Relaxed structures from a DFT study of these cases:
- HfCl4 adsorbed on a full inhibitor layer of ethanol (bound by EtOH + OH* → C2H5O* + H2O; 5.6 per nm²) on Cu2O(100) with 5.6 bridging OH per nm² (a model of copper's native oxide)
- the reaction [C2H5O]* + HfCl4 → Cl* + [C2H5O]HfCl3 at a full inhibitor layer of ethanol (bound by EtOH + OH* → C2H5O* + H2O; 5.6 per nm²) on Cu2O(100) with 5.6 bridging OH per nm² (a model of copper's native oxide)
- HfCl4 adsorbed on a full inhibitor layer of ethanol (bound by EtOH + OH* → C2H5O* + H2O; 5.6 per nm²), less one molecule per cell, on Cu2O(100) with 5.6 bridging OH per nm² (a model of copper's native oxide)
- the reaction HfCl4 → HfCl3* + Cl* at a full inhibitor layer of ethanol (bound by EtOH + OH* → C2H5O* + H2O; 5.6 per nm²), less one molecule per cell, on Cu2O(100) with 5.6 bridging OH per nm² (a model of copper's native oxide)
- the reaction [C2H5O]* + HfCl4 → Cl* + [C2H5O]HfCl3 at a full inhibitor layer of ethanol (bound by EtOH + OH* → C2H5O* + H2O; 5.6 per nm²), less one molecule per cell, on Cu2O(100) with 5.6 bridging OH per nm² (a model of copper's native oxide)
- the reaction O-H* + HfCl4 → O-HfCl3* + HCl at a full inhibitor layer of ethanol (bound by EtOH + OH* → C2H5O* + H2O; 5.6 per nm²), less one molecule per cell, on Cu2O(100) with 5.6 bridging OH per nm² (a model of copper's native oxide)

They can include metastable forms and reference structures, such as a clean host or a free molecule. Learned potentials proposed many of the starting structures, and made any amorphous part.

A slab (C14Cl4Cu64H44HfO40), relaxed in r2SCAN+rVV10 with the first 56 atoms held:
167
Lattice="11.9648 0 0 0 11.9648 0 0 0 30" pbc="T T F"
H 2.984 0.804 6.008
H 8.967 0.816 6.012
H 5.975 3.802 6.002
H 11.955 3.81 6.005
H 2.991 6.791 6.003
H 8.97 6.787 6
H 5.982 9.79 6.003
H 11.963 9.783 6.015
O 5.976 2.989 6.521
O 11.957 2.994 6.521
O 2.989 5.976 6.522
O 8.971 5.975 6.521
O 5.98 8.975 6.521
O 11.962 8.967 6.53
O 2.984 11.954 6.526
O 8.966 11.963 6.525
Cu 1.565 0.014 7.71
Cu 4.402 0.014 7.711
Cu 7.549 0.019 7.712
Cu 10.384 0.017 7.71
Cu 1.411 3.013 7.706
Cu 4.558 3.011 7.706
Cu 7.394 3.013 7.707
Cu 10.54 3.014 7.707
Cu 1.57 6.001 7.707
Cu 4.406 5.999 7.709
Cu 7.552 5.999 7.706
Cu 10.388 6.001 7.708
Cu 1.416 8.988 7.714
Cu 4.563 8.997 7.707
Cu 7.397 8.995 7.708
Cu 10.542 8.988 7.713
O 5.975 0.001 8.656
O 2.984 2.989 8.651
O 8.967 2.991 8.653
O 5.98 5.982 8.652
O 11.962 5.983 8.652
O 2.992 8.972 8.655
O 8.968 8.971 8.656
O 11.957 11.963 8.655
Cu 2.983 1.487 9.713
Cu 5.978 1.505 9.71
Cu 8.969 1.488 9.714
Cu 11.959 1.503 9.708
Cu 2.985 4.491 9.708
Cu 5.98 4.481 9.716
Cu 8.97 4.493 9.71
Cu 11.96 4.482 9.714
Cu 2.989 7.469 9.715
Cu 5.978 7.486 9.708
Cu 8.969 7.469 9.718
Cu 11.961 7.485 9.71
Cu 2.986 10.476 9.71
Cu 5.977 10.463 9.717
Cu 8.969 10.476 9.71
Cu 11.958 10.46 9.715
O 8.978 0 10.794
O 5.989 2.992 10.788
O 11.959 2.988 10.792
O 2.993 5.977 10.78
O 8.945 5.977 10.782
O 0.092 8.97 10.792
O 5.915 8.971 10.787
O 2.909 11.96 10.798
Cu 10.44 5.966 11.845
Cu 7.435 8.997 11.823
Cu 10.529 8.983 11.811
Cu 7.451 11.963 11.83
Cu 1.477 2.945 11.879
Cu 4.492 2.943 11.856
Cu 7.468 2.985 11.893
Cu 10.475 2.988 11.879
Cu 1.512 5.968 11.856
Cu 4.463 6 11.874
Cu 7.456 6.002 11.854
Cu 1.535 8.971 11.945
Cu 4.481 9.008 11.937
Cu 1.456 11.945 11.929
Cu 4.367 11.939 11.918
Cu 10.44 11.951 11.918
O 8.989 9.012 12.801
O 2.993 2.848 12.917
O 8.981 2.992 12.945
O 5.965 6.044 12.919
O 11.959 5.958 12.872
O 5.93 11.94 12.867
O 3.015 9.044 13.049
O 11.929 11.926 13.014
Cu 8.928 7.419 13.723
Cu 5.92 1.575 13.781
Cu 5.947 4.445 13.812
Cu 11.938 4.402 13.843
Cu 2.999 4.484 13.753
Cu 11.809 7.546 13.781
Cu 8.906 10.566 13.781
Cu 2.876 1.25 13.853
Cu 8.942 1.404 13.868
Cu 11.876 1.575 13.902
Cu 8.959 4.584 13.866
Cu 3.085 7.408 13.88
Cu 6.068 7.588 13.907
Cu 11.887 10.311 13.908
Cu 6.074 10.389 13.854
Cu 2.811 10.65 13.934
O 2.963 5.902 14.938
O 5.869 3.008 14.953
O 8.805 6.054 14.973
O 8.798 11.934 15.022
O 11.878 3.015 15.061
O 11.762 8.878 15.071
O 6.117 9.004 15.083
O 2.428 0.008 15.319
H 1.45 0.026 15.354
H 8.133 8.919 15.618
H 1.905 2.928 15.691
H 7.783 3.412 15.673
H 4.892 5.783 15.71
H 10.732 6.091 15.765
H 1.453 7.835 15.79
H 10.75 11.846 15.753
C 6.849 2.935 16.004
C 0.89 3.028 16.116
C 3.847 5.73 16.056
C 9.69 6.239 16.087
C 0.798 8.66 16.09
C 7.142 9.072 16.082
C 9.714 11.844 16.125
H 7.071 1.883 16.187
H 1.431 9.551 16.169
Cl 5.223 0.02 16.254
H 0.994 5.17 16.304
H 9.603 7.28 16.413
H 3.694 4.72 16.454
H 7.135 10.083 16.503
H 9.679 1.975 16.591
H 9.556 10.877 16.617
H 6.859 7.044 16.72
H 3.778 7.774 16.718
H 0.701 2.159 16.752
C 0.804 4.294 16.932
H 9.51 4.262 16.926
C 9.511 1.019 17.095
H 6.191 4.654 17.134
C 3.597 6.771 17.116
C 9.348 5.302 17.219
C 6.901 8.044 17.159
C 6.337 3.581 17.267
H 11.787 4.382 17.392
H 11.678 7.373 17.443
C 0.155 8.369 17.426
Hf 3.118 11.886 17.365
H 8.5 1.004 17.506
H 8.308 5.427 17.514
H 2.574 6.715 17.488
H 5.39 3.129 17.56
H 11.346 9.107 17.641
H 1.554 4.274 17.726
H 5.964 8.25 17.675
Cl 0.756 11.682 17.745
H 10.22 0.939 17.92
H 7.711 8.065 17.893
H 4.275 6.618 17.959
H 7.053 3.431 18.079
H 9.975 5.516 18.088
H 0.906 8.429 18.216
Cl 3.331 1.861 18.626
Cl 3.656 10.008 18.633

A slab (C14Cu64H44O40), relaxed in r2SCAN+rVV10 with the first 56 atoms held:
162
Lattice="11.9648 0 0 0 11.9648 0 0 0 25" pbc="T T F"
H 2.984 0.804 6.008
H 8.967 0.816 6.012
H 5.975 3.802 6.002
H 11.955 3.81 6.005
H 2.991 6.791 6.003
H 8.97 6.787 6
H 5.982 9.79 6.003
H 11.963 9.783 6.015
O 5.976 2.989 6.521
O 11.957 2.994 6.521
O 2.989 5.976 6.522
O 8.971 5.975 6.521
O 5.98 8.975 6.521
O 11.962 8.967 6.53
O 2.984 11.954 6.526
O 8.966 11.963 6.525
Cu 1.565 0.014 7.71
Cu 4.402 0.014 7.711
Cu 7.549 0.019 7.712
Cu 10.384 0.017 7.71
Cu 1.411 3.013 7.706
Cu 4.558 3.011 7.706
Cu 7.394 3.013 7.707
Cu 10.54 3.014 7.707
Cu 1.57 6.001 7.707
Cu 4.406 5.999 7.708
Cu 7.552 5.999 7.706
Cu 10.388 6.001 7.708
Cu 1.416 8.988 7.714
Cu 4.563 8.997 7.707
Cu 7.397 8.995 7.708
Cu 10.542 8.988 7.713
O 5.975 0.001 8.656
O 2.984 2.989 8.651
O 8.967 2.991 8.653
O 5.98 5.982 8.652
O 11.962 5.983 8.652
O 2.992 8.972 8.655
O 8.968 8.971 8.656
O 11.957 11.963 8.655
Cu 2.983 1.487 9.713
Cu 5.978 1.505 9.71
Cu 8.969 1.488 9.714
Cu 11.959 1.503 9.708
Cu 2.985 4.491 9.708
Cu 5.98 4.481 9.716
Cu 8.97 4.493 9.71
Cu 11.96 4.482 9.714
Cu 2.989 7.469 9.715
Cu 5.978 7.486 9.708
Cu 8.969 7.469 9.718
Cu 11.961 7.485 9.71
Cu 2.986 10.476 9.71
Cu 5.977 10.463 9.717
Cu 8.969 10.476 9.71
Cu 11.958 10.46 9.715
O 5.965 2.99 10.79
O 11.951 2.99 10.788
O 2.989 5.976 10.79
O 8.967 5.978 10.792
O 5.989 8.969 10.791
O 11.959 8.97 10.792
O 2.975 11.963 10.787
O 8.986 11.963 10.789
Cu 4.476 11.946 11.847
Cu 1.496 0.002 11.876
Cu 10.456 0 11.893
Cu 1.462 2.992 11.885
Cu 4.473 2.984 11.864
Cu 7.446 2.986 11.877
Cu 10.464 2.987 11.869
Cu 1.5 5.984 11.87
Cu 4.468 5.985 11.886
Cu 7.482 5.979 11.874
Cu 10.447 5.998 11.884
Cu 1.48 8.983 11.874
Cu 4.499 8.966 11.867
Cu 7.467 8.971 11.888
Cu 10.483 8.969 11.884
Cu 7.499 11.94 11.865
O 0 0.009 12.941
O 2.975 2.99 12.927
O 8.957 2.98 12.92
O 5.982 5.989 12.932
O 11.96 6.013 12.925
O 2.992 8.985 12.917
O 8.98 8.975 12.936
O 5.984 11.917 12.897
Cu 8.923 1.397 13.849
Cu 5.921 1.539 13.82
Cu 5.943 4.397 13.849
Cu 11.904 4.417 13.833
Cu 2.955 7.391 13.834
Cu 3.036 1.412 13.869
Cu 0.001 1.594 13.87
Cu 3.012 4.574 13.861
Cu 8.968 4.554 13.869
Cu 8.931 7.385 13.854
Cu 0.081 7.578 13.889
Cu 6.005 7.567 13.879
Cu 0.026 10.395 13.877
Cu 5.934 10.357 13.864
Cu 3.048 10.564 13.857
Cu 8.998 10.553 13.878
O 5.821 2.958 15.004
O 11.853 3.016 15.047
O 2.91 5.991 15.047
O 3.043 0.003 15.071
O 8.874 0.001 15.067
O 8.877 5.974 15.051
O 0.025 8.993 15.082
O 5.887 8.966 15.087
H 3.886 0.006 15.544
H 10.838 0.224 15.724
H 1.861 3.217 15.686
H 4.886 6.114 15.696
H 10.847 6.09 15.725
H 7.863 9.142 15.727
H 7.742 2.95 15.812
H 2.002 9.105 15.751
C 9.823 0.112 16.134
C 6.691 2.921 16.138
C 0.848 3.129 16.105
C 9.821 6.045 16.125
C 3.866 6.087 16.109
C 6.848 9.057 16.145
C 0.975 9.069 16.153
H 6.675 0.784 16.37
H 1.034 1.024 16.514
H 9.904 3.933 16.518
H 7.009 6.945 16.524
H 10.034 9.968 16.507
H 3.937 3.986 16.57
H 0.639 4.063 16.641
H 1.035 6.958 16.557
H 3.7 7.043 16.619
H 9.595 1.034 16.683
H 6.508 3.825 16.732
H 9.643 6.984 16.662
H 0.806 10.014 16.683
H 6.649 9.985 16.695
C 6.435 1.676 16.958
C 0.785 1.948 17.045
C 3.735 4.934 17.077
C 9.68 4.861 17.053
C 0.826 7.892 17.089
C 6.773 7.864 17.07
C 9.772 10.879 17.054
H 5.387 1.633 17.269
H 11.755 1.853 17.487
H 8.668 4.805 17.458
H 2.733 4.9 17.51
H 5.78 7.773 17.512
H 11.78 7.85 17.498
H 8.778 10.763 17.49
H 7.062 1.671 17.854
H 1.512 2.078 17.85
H 4.457 5.049 17.89
H 10.382 4.952 17.887
H 1.532 7.979 17.919
H 7.501 7.977 17.878
H 10.493 11.007 17.867

A slab (C14Cl4Cu64H44HfO40), relaxed in r2SCAN+rVV10 with the first 56 atoms held:
167
Lattice="11.9648 0 0 0 11.9648 0 0 0 30" pbc="T T F"
H 2.984 0.804 6.008
H 8.967 0.816 6.012
H 5.975 3.802 6.002
H 11.955 3.81 6.005
H 2.991 6.791 6.003
H 8.97 6.787 6
H 5.982 9.79 6.003
H 11.963 9.783 6.015
O 5.976 2.989 6.521
O 11.957 2.994 6.521
O 2.989 5.976 6.522
O 8.971 5.975 6.521
O 5.98 8.975 6.521
O 11.962 8.967 6.53
O 2.984 11.954 6.526
O 8.966 11.963 6.525
Cu 1.565 0.014 7.71
Cu 4.402 0.014 7.711
Cu 7.549 0.019 7.712
Cu 10.384 0.017 7.71
Cu 1.411 3.013 7.706
Cu 4.558 3.011 7.706
Cu 7.394 3.013 7.707
Cu 10.54 3.014 7.707
Cu 1.57 6.001 7.707
Cu 4.406 5.999 7.709
Cu 7.552 5.999 7.706
Cu 10.388 6.001 7.708
Cu 1.416 8.988 7.714
Cu 4.563 8.997 7.707
Cu 7.397 8.995 7.708
Cu 10.542 8.988 7.713
O 5.975 0.001 8.656
O 2.984 2.989 8.651
O 8.967 2.991 8.653
O 5.98 5.982 8.652
O 11.962 5.983 8.652
O 2.992 8.972 8.655
O 8.968 8.971 8.656
O 11.957 11.963 8.655
Cu 2.983 1.487 9.713
Cu 5.978 1.505 9.71
Cu 8.969 1.488 9.714
Cu 11.959 1.503 9.708
Cu 2.985 4.491 9.708
Cu 5.98 4.481 9.716
Cu 8.97 4.493 9.71
Cu 11.96 4.482 9.714
Cu 2.989 7.469 9.715
Cu 5.978 7.486 9.708
Cu 8.969 7.469 9.718
Cu 11.961 7.485 9.71
Cu 2.986 10.476 9.71
Cu 5.977 10.463 9.717
Cu 8.969 10.476 9.71
Cu 11.958 10.46 9.715
O 8.942 0 10.791
O 5.979 2.992 10.791
O 11.932 2.992 10.783
O 2.964 5.976 10.784
O 8.974 5.976 10.792
O 0.054 8.97 10.792
O 5.918 8.971 10.791
O 3.057 11.959 10.793
Cu 7.427 8.995 11.841
Cu 10.496 8.988 11.821
Cu 10.457 11.961 11.835
Cu 7.482 0.006 11.909
Cu 1.458 2.923 11.853
Cu 4.484 2.937 11.86
Cu 7.446 2.995 11.902
Cu 10.447 2.993 11.867
Cu 1.486 5.998 11.872
Cu 4.448 5.992 11.862
Cu 7.471 5.991 11.855
Cu 10.459 6.004 11.884
Cu 1.504 8.987 11.931
Cu 4.473 8.975 11.931
Cu 1.568 11.942 11.86
Cu 4.521 11.945 11.907
O 8.968 9.019 12.835
O 2.965 2.815 12.894
O 8.96 2.989 12.945
O 0.001 6.046 12.945
O 5.958 6.017 12.901
O 0.03 11.948 12.851
O 6.001 0.004 12.999
O 2.989 9.009 13.023
Cu 2.936 4.454 13.729
Cu 8.957 7.404 13.722
Cu 11.921 1.562 13.784
Cu 0.004 4.438 13.836
Cu 5.833 4.413 13.796
Cu 9.016 4.585 13.85
Cu 11.875 10.383 13.802
Cu 9.047 10.57 13.826
Cu 3.08 1.272 13.9
Cu 9.057 1.413 13.885
Cu 5.93 1.612 13.895
Cu 2.976 7.391 13.893
Cu 6.008 7.572 13.885
Cu 11.909 7.612 13.908
Cu 6.087 10.382 13.925
Cu 3.084 10.582 13.967
O 2.859 5.864 14.922
O 11.89 2.978 14.968
O 8.856 6.039 14.977
O 5.799 3.047 15.058
O 6.103 8.965 15.11
O 11.726 9.043 15.067
O 9.033 11.95 15.058
O 3.151 11.936 15.231
H 8.103 8.537 15.537
H 1.89 2.823 15.658
H 7.589 3.906 15.695
H 4.779 5.681 15.708
H 11.004 11.876 15.741
H 10.775 6.003 15.783
H 1.657 8.899 15.929
C 0.861 2.897 16.05
C 6.852 3.171 16.04
C 3.731 5.689 16.047
C 7.195 8.9 16.045
H 7.37 2.214 16.123
C 9.74 6.211 16.09
C 9.974 11.923 16.138
C 0.632 9.186 16.202
H 9.98 2.084 16.423
H 0.949 5.012 16.393
H 9.704 7.264 16.389
H 7.411 9.91 16.398
H 3.529 4.702 16.48
H 0.652 10.246 16.487
H 0.655 1.971 16.599
H 3.782 7.75 16.612
H 9.808 11 16.707
H 6.612 6.99 16.831
Cl 6.211 0.071 16.991
C 9.821 1.178 17.017
C 0.738 4.098 16.957
H 9.452 4.272 16.994
Hf 3.895 11.896 16.966
C 3.517 6.786 17.053
H 0.146 7.296 17.118
C 9.344 5.328 17.249
C 6.839 7.995 17.198
C 6.288 3.584 17.379
H 11.699 4.157 17.374
H 5.915 4.61 17.357
H 2.474 6.821 17.374
C 0.14 8.359 17.366
H 8.827 1.214 17.466
H 8.31 5.515 17.535
H 11.087 8.651 17.636
H 5.469 2.928 17.672
H 5.969 8.38 17.731
H 10.558 1.157 17.821
H 1.452 4.033 17.78
H 4.146 6.636 17.933
H 7.675 7.927 17.898
H 7.064 3.52 18.145
H 9.981 5.54 18.112
Cl 3.332 9.983 18.148
H 0.781 8.519 18.235
Cl 3.027 1.664 18.292
H 1.234 0.291 19.269
Cl 0.212 11.522 19.546

A slab (C14Cl3Cu64H43HfO40), relaxed in r2SCAN+rVV10 with the first 56 atoms held:
165
Lattice="11.9648 0 0 0 11.9648 0 0 0 30" pbc="T T F"
H 2.984 0.804 6.008
H 8.967 0.816 6.012
H 5.975 3.802 6.002
H 11.955 3.81 6.005
H 2.991 6.791 6.003
H 8.97 6.787 6
H 5.982 9.79 6.003
H 11.963 9.783 6.015
O 5.976 2.989 6.521
O 11.957 2.994 6.521
O 2.989 5.976 6.522
O 8.971 5.975 6.521
O 5.98 8.975 6.521
O 11.962 8.967 6.53
O 2.984 11.954 6.526
O 8.966 11.963 6.525
Cu 1.565 0.014 7.71
Cu 4.402 0.014 7.711
Cu 7.549 0.019 7.712
Cu 10.384 0.017 7.71
Cu 1.411 3.013 7.706
Cu 4.558 3.011 7.706
Cu 7.394 3.013 7.707
Cu 10.54 3.014 7.707
Cu 1.57 6.001 7.707
Cu 4.406 5.999 7.709
Cu 7.552 5.999 7.706
Cu 10.388 6.001 7.708
Cu 1.416 8.988 7.714
Cu 4.563 8.997 7.707
Cu 7.397 8.995 7.708
Cu 10.542 8.988 7.713
O 5.975 0.001 8.656
O 2.984 2.989 8.651
O 8.967 2.991 8.653
O 5.98 5.982 8.652
O 11.962 5.983 8.652
O 2.992 8.972 8.655
O 8.968 8.971 8.656
O 11.957 11.963 8.655
Cu 2.983 1.487 9.713
Cu 5.978 1.505 9.71
Cu 8.969 1.488 9.714
Cu 11.959 1.503 9.708
Cu 2.985 4.491 9.708
Cu 5.98 4.481 9.716
Cu 8.97 4.493 9.71
Cu 11.96 4.482 9.714
Cu 2.989 7.469 9.715
Cu 5.978 7.486 9.708
Cu 8.969 7.469 9.718
Cu 11.961 7.485 9.71
Cu 2.986 10.476 9.71
Cu 5.977 10.463 9.717
Cu 8.969 10.476 9.71
Cu 11.958 10.46 9.715
O 8.949 0 10.79
O 5.978 2.992 10.792
O 11.935 2.992 10.785
O 2.976 5.976 10.784
O 8.965 5.976 10.791
O 0.058 8.97 10.791
O 5.908 8.97 10.79
O 3.052 11.96 10.793
Cu 10.462 0 11.838
Cu 7.42 8.994 11.833
Cu 10.495 8.989 11.813
Cu 7.485 0.004 11.903
Cu 1.458 2.93 11.859
Cu 4.484 2.939 11.866
Cu 7.446 2.986 11.904
Cu 10.446 2.989 11.866
Cu 1.496 5.995 11.867
Cu 4.456 5.982 11.869
Cu 7.465 5.981 11.858
Cu 10.456 6.002 11.874
Cu 1.505 8.992 11.933
Cu 4.467 8.981 11.935
Cu 4.515 11.948 11.906
Cu 1.565 11.95 11.862
O 8.963 9.022 12.822
O 2.966 2.827 12.902
O 8.96 2.974 12.947
O 0.004 6.041 12.927
O 5.96 5.996 12.916
O 0.032 11.958 12.859
O 6.001 0.003 12.988
O 2.986 9.024 13.031
Cu 2.957 4.462 13.744
Cu 8.95 7.403 13.703
Cu 11.906 1.573 13.79
Cu 5.857 4.396 13.821
Cu 11.942 4.438 13.825
Cu 9.012 4.576 13.844
Cu 11.868 10.378 13.788
Cu 9.037 10.574 13.813
Cu 3.086 1.287 13.912
Cu 9.067 1.404 13.897
Cu 5.94 1.602 13.897
Cu 2.992 7.402 13.895
Cu 6.003 7.562 13.884
Cu 11.903 7.605 13.89
Cu 6.079 10.382 13.915
Cu 3.091 10.595 13.979
O 2.885 5.879 14.929
O 11.86 2.991 14.974
O 8.85 6.038 14.96
O 5.831 3.024 15.074
O 6.1 8.963 15.098
O 11.712 9.033 15.05
O 9.036 11.938 15.068
O 3.15 11.95 15.242
H 8.09 8.5 15.528
H 1.871 2.855 15.637
H 7.659 3.816 15.691
H 4.802 5.723 15.729
H 11.018 11.833 15.709
H 10.77 6.009 15.764
H 1.642 8.888 15.918
C 0.849 2.931 16.043
C 7.196 8.905 16.028
C 6.892 3.12 16.051
C 3.751 5.72 16.061
C 9.735 6.22 16.071
C 9.995 11.861 16.126
H 7.368 2.142 16.15
C 0.616 9.176 16.185
H 7.44 9.921 16.343
H 0.942 5.051 16.354
H 9.699 7.275 16.36
H 10.036 2.005 16.528
H 3.557 4.733 16.499
H 0.64 10.236 16.465
H 0.656 2.013 16.61
H 3.774 7.787 16.622
H 9.838 10.911 16.653
C 0.735 4.146 16.933
H 6.568 7.04 16.887
Cl 6.176 0.017 17.049
H 9.451 4.291 16.997
Hf 3.853 11.941 16.998
C 9.864 1.07 17.07
C 3.517 6.82 17.061
H 0.126 7.288 17.105
C 9.34 5.35 17.239
C 6.823 8.052 17.215
H 5.987 4.607 17.333
C 6.347 3.577 17.383
H 11.699 4.212 17.358
H 2.472 6.841 17.374
C 0.118 8.352 17.35
H 8.872 1.096 17.525
H 8.304 5.537 17.519
H 11.063 8.641 17.613
H 5.522 2.94 17.7
H 1.456 4.09 17.749
H 5.966 8.478 17.738
H 10.606 0.994 17.869
H 4.141 6.678 17.947
H 7.661 7.988 17.914
H 7.129 3.524 18.144
H 9.973 5.574 18.102
Cl 3.068 1.789 18.233
H 0.757 8.51 18.22
Cl 3.193 10.064 18.201

A slab (C14Cl4Cu64H44HfO40), relaxed in r2SCAN+rVV10 with the first 56 atoms held:
167
Lattice="11.9648 0 0 0 11.9648 0 0 0 30" pbc="T T F"
H 2.984 0.804 6.008
H 8.967 0.816 6.012
H 5.975 3.802 6.002
H 11.955 3.81 6.005
H 2.991 6.791 6.003
H 8.97 6.787 6
H 5.982 9.79 6.003
H 11.963 9.783 6.015
O 5.976 2.989 6.521
O 11.957 2.994 6.521
O 2.989 5.976 6.522
O 8.971 5.975 6.521
O 5.98 8.975 6.521
O 11.962 8.967 6.53
O 2.984 11.954 6.526
O 8.966 11.963 6.525
Cu 1.565 0.014 7.71
Cu 4.402 0.014 7.711
Cu 7.549 0.019 7.712
Cu 10.384 0.017 7.71
Cu 1.411 3.013 7.706
Cu 4.558 3.011 7.706
Cu 7.394 3.013 7.707
Cu 10.54 3.014 7.707
Cu 1.57 6.001 7.707
Cu 4.406 5.999 7.709
Cu 7.552 5.999 7.706
Cu 10.388 6.001 7.708
Cu 1.416 8.988 7.714
Cu 4.563 8.997 7.707
Cu 7.397 8.995 7.708
Cu 10.542 8.988 7.713
O 5.975 0.001 8.656
O 2.984 2.989 8.651
O 8.967 2.991 8.653
O 5.98 5.982 8.652
O 11.962 5.983 8.652
O 2.992 8.972 8.655
O 8.968 8.971 8.656
O 11.957 11.963 8.655
Cu 2.983 1.487 9.713
Cu 5.978 1.505 9.71
Cu 8.969 1.488 9.714
Cu 11.959 1.503 9.708
Cu 2.985 4.491 9.708
Cu 5.98 4.481 9.716
Cu 8.97 4.493 9.71
Cu 11.96 4.482 9.714
Cu 2.989 7.469 9.715
Cu 5.978 7.486 9.708
Cu 8.969 7.469 9.718
Cu 11.961 7.485 9.71
Cu 2.986 10.476 9.71
Cu 5.977 10.463 9.717
Cu 8.969 10.476 9.71
Cu 11.958 10.46 9.715
O 5.965 2.989 10.785
O 11.94 2.989 10.784
O 3.003 5.978 10.787
O 8.961 5.977 10.787
O 0.019 8.971 10.794
O 5.952 8.97 10.797
O 2.983 11.963 10.79
O 8.976 11.962 10.792
Cu 4.471 3.001 11.85
Cu 1.526 0.01 11.905
Cu 1.458 3 11.867
Cu 7.443 2.959 11.872
Cu 10.452 2.965 11.864
Cu 1.516 5.983 11.862
Cu 4.478 5.987 11.886
Cu 7.479 5.988 11.87
Cu 10.454 5.98 11.857
Cu 1.493 8.967 11.899
Cu 4.481 8.965 11.904
Cu 7.44 8.965 11.881
Cu 10.482 8.974 11.857
Cu 4.454 11.926 11.887
Cu 7.484 11.922 11.864
Cu 10.46 11.96 11.883
O 0.007 0.011 12.934
O 8.949 2.932 12.917
O 2.971 3.001 12.901
O 0.003 5.987 12.896
O 5.987 6.009 12.936
O 8.968 8.974 12.901
O 5.976 11.868 12.914
O 2.986 9 12.973
Cu 3.056 1.366 13.788
Cu 5.917 1.504 13.818
Cu 5.968 4.407 13.837
Cu 11.904 4.396 13.812
Cu 8.959 4.515 13.849
Cu 8.991 7.378 13.813
Cu 3.021 10.67 13.815
Cu 8.917 1.362 13.866
Cu 11.923 1.58 13.888
Cu 3 4.567 13.86
Cu 3.001 7.399 13.881
Cu 5.963 7.575 13.9
Cu 11.95 7.557 13.85
Cu 5.985 10.321 13.903
Cu 11.919 10.389 13.856
Cu 8.987 10.535 13.875
O 5.825 2.952 14.958
O 11.799 3.015 15.039
O 8.916 5.959 14.998
O 11.858 8.969 15.036
O 2.937 5.972 15.056
O 8.856 11.929 15.08
O 5.93 8.946 15.176
Cl 3.037 0.067 15.491
H 10.823 0.196 15.729
H 4.908 6.011 15.74
H 10.885 5.985 15.681
H 7.957 9.046 15.656
H 1.882 9.078 15.672
H 7.723 2.927 15.818
H 1.795 3.075 15.75
C 9.811 0.09 16.147
C 6.665 2.908 16.121
C 0.766 3.149 16.128
C 3.881 5.994 16.14
C 9.858 6.001 16.078
C 0.869 9.033 16.094
H 4.688 9.184 16.141
C 6.99 8.967 16.169
H 6.617 0.771 16.373
H 7.164 6.84 16.444
H 3.877 3.87 16.51
H 9.825 3.898 16.511
H 0.645 4.159 16.538
H 0.955 6.917 16.475
H 9.729 6.959 16.593
H 0.705 9.968 16.641
H 10.001 9.952 16.558
H 9.583 1.022 16.678
H 6.475 3.818 16.701
H 3.728 6.926 16.691
H 0.67 1.106 16.801
H 6.854 9.878 16.758
C 6.373 1.674 16.942
O 4.086 9.358 16.927
C 9.652 4.846 17.028
C 6.954 7.733 17.039
C 0.75 7.845 17.018
C 3.708 4.804 17.054
C 9.768 10.878 17.093
H 5.319 1.636 17.223
C 0.526 2.112 17.197
H 8.64 4.852 17.436
H 2.707 4.791 17.489
H 5.985 7.613 17.527
H 11.721 7.793 17.465
H 11.481 2.195 17.604
H 8.789 10.789 17.568
H 7.717 7.815 17.818
H 1.478 7.921 17.83
H 6.975 1.672 17.854
H 4.43 4.862 17.872
H 10.36 4.914 17.858
H 10.518 11.013 17.877
H 1.239 2.25 18.013
Hf 3.893 9.82 18.714
Cl 1.955 11.087 19.032
Cl 5.805 10.966 19.39
Cl 3.756 7.809 19.888
